Relaxed crystal structures

NaNb6O15F (Amm2), relaxed in HSE06:
{"group": "Amm2", "cell": {"a": 3.872, "b": 10.311, "c": 14.706}, "sites": [["Na", "2a", 0, 0, 0], ["Nb", "2b", 0.5, 0, 0.1875], ["Nb", "2b", 0.5, 0, 0.4061], ["Nb", "4e", 0.5, 0.1799, 0.8465], ["Nb", "4e", 0.5, 0.1839, 0.593], ["O", "2a", 0, 0, 0.1836], ["O", "2b", 0.5, 0, 0.5421], ["O", "2b", 0.5, 0, 0.89], ["O", "4d", 0, 0.1761, 0.5891], ["O", "4d", 0, 0.1773, 0.8637], ["O", "4e", 0.5, 0.118, 0.2968], ["O", "4e", 0.5, 0.1326, 0.0926], ["O", "4e", 0.5, 0.1513, 0.7213], ["O", "4e", 0.5, 0.1873, 0.449], ["F", "2a", 0, 0, 0.4057]]}

NaNbO3 (R3c), relaxed in HSE06:
{"group": "R3c", "cell": {"a": 5.486, "c": 13.752}, "sites": [["Na", "6a", 0, 0, 0.2723], ["Nb", "6a", 0, 0, 0.0131], ["O", "18b", 0.1042, 0.3356, 0.0796]]}

NaNbF6 (Fm-3m), relaxed in HSE06:
{"group": "Fm-3m", "cell": {"a": 8.416}, "sites": [["Nb", "4a", 0, 0, 0], ["Na", "4b", 0.5, 0.5, 0.5], ["F", "24e", 0.2251, 0, 0]]}

NaF (Fm-3m), relaxed in HSE06:
{"group": "Fm-3m", "cell": {"a": 4.637}, "sites": [["Na", "4a", 0, 0, 0], ["F", "4b", 0.5, 0.5, 0.5]]}

NaF (P63/mmc), relaxed in HSE06:
{"group": "P6_3/mmc", "cell": {"a": 3.897, "c": 4.592}, "sites": [["Na", "2c", "1/3", "2/3", 0.25], ["F", "2d", "1/3", "2/3", 0.75]]}

NaF (P63/mmc), relaxed in HSE06:
{"group": "P6_3/mmc", "cell": {"a": 3.211, "c": 5.615}, "sites": [["Na", "2a", 0, 0, 0], ["F", "2c", "1/3", "2/3", 0.25]]}

NaF (R3m), relaxed in HSE06:
{"group": "R3m", "cell": {"a": 3.214, "c": 16.87}, "sites": [["Na", "3a", 0, 0, 0], ["Na", "3a", 0, 0, 0.831], ["F", "3a", 0, 0, 0.4169], ["F", "3a", 0, 0, 0.2469]]}

NaF (Pm-3m), relaxed in HSE06:
{"group": "Pm-3m", "cell": {"a": 2.822}, "sites": [["Na", "1a", 0, 0, 0], ["F", "1b", 0.5, 0.5, 0.5]]}

NaF (R3m), relaxed in HSE06:
{"group": "R3m", "cell": {"a": 3.237, "c": 57.892}, "sites": [["Na", "3a", 0, 0, 0.3575], ["Na", "3a", 0, 0, 0.0708], ["Na", "3a", 0, 0, 0.7842], ["Na", "3a", 0, 0, 0.8325], ["Na", "3a", 0, 0, 0.2125], ["Na", "3a", 0, 0, 0.2608], ["Na", "3a", 0, 0, 0.3092], ["F", "3a", 0, 0, 0], ["F", "3a", 0, 0, 0.7142], ["F", "3a", 0, 0, 0.4275], ["F", "3a", 0, 0, 0.1417], ["F", "3a", 0, 0, 0.5225], ["F", "3a", 0, 0, 0.9033], ["F", "3a", 0, 0, 0.6183]]}

NaF (P63/mmc), relaxed in HSE06:
{"group": "P6_3/mmc", "cell": {"a": 3.253, "c": 16.356}, "sites": [["Na", "2a", 0, 0, 0], ["Na", "4f", "1/3", "2/3", 0.6646], ["F", "2b", 0, 0, 0.25], ["F", "4f", "1/3", "2/3", 0.0823]]}

NaF (R3m), relaxed in HSE06:
{"group": "R3m", "cell": {"a": 3.258, "c": 122.273}, "sites": [["Na", "3a", 0, 0, 0.3447], ["Na", "3a", 0, 0, 0.0334], ["Na", "3a", 0, 0, 0.722], ["Na", "3a", 0, 0, 0.4107], ["Na", "3a", 0, 0, 0.0994], ["Na", "3a", 0, 0, 0.1222], ["Na", "3a", 0, 0, 0.4775], ["Na", "3a", 0, 0, 0.8329], ["Na", "3a", 0, 0, 0.1882], ["Na", "3a", 0, 0, 0.211], ["Na", "3a", 0, 0, 0.8997], ["Na", "3a", 0, 0, 0.5884], ["Na", "3a", 0, 0, 0.6112], ["Na", "3a", 0, 0, 0.9665], ["Na", "3a", 0, 0, 0.3219], ["F", "3a", 0, 0, 0], ["F", "3a", 0, 0, 0.689], ["F", "3a", 0, 0, 0.3777], ["F", "3a", 0, 0, 0.0664], ["F", "3a", 0, 0, 0.755], ["F", "3a", 0, 0, 0.4441], ["F", "3a", 0, 0, 0.7999], ["F", "3a", 0, 0, 0.1552], ["F", "3a", 0, 0, 0.5105], ["F", "3a", 0, 0, 0.8663], ["F", "3a", 0, 0, 0.5554], ["F", "3a", 0, 0, 0.244], ["F", "3a", 0, 0, 0.9331], ["F", "3a", 0, 0, 0.2889], ["F", "3a", 0, 0, 0.6442]]}
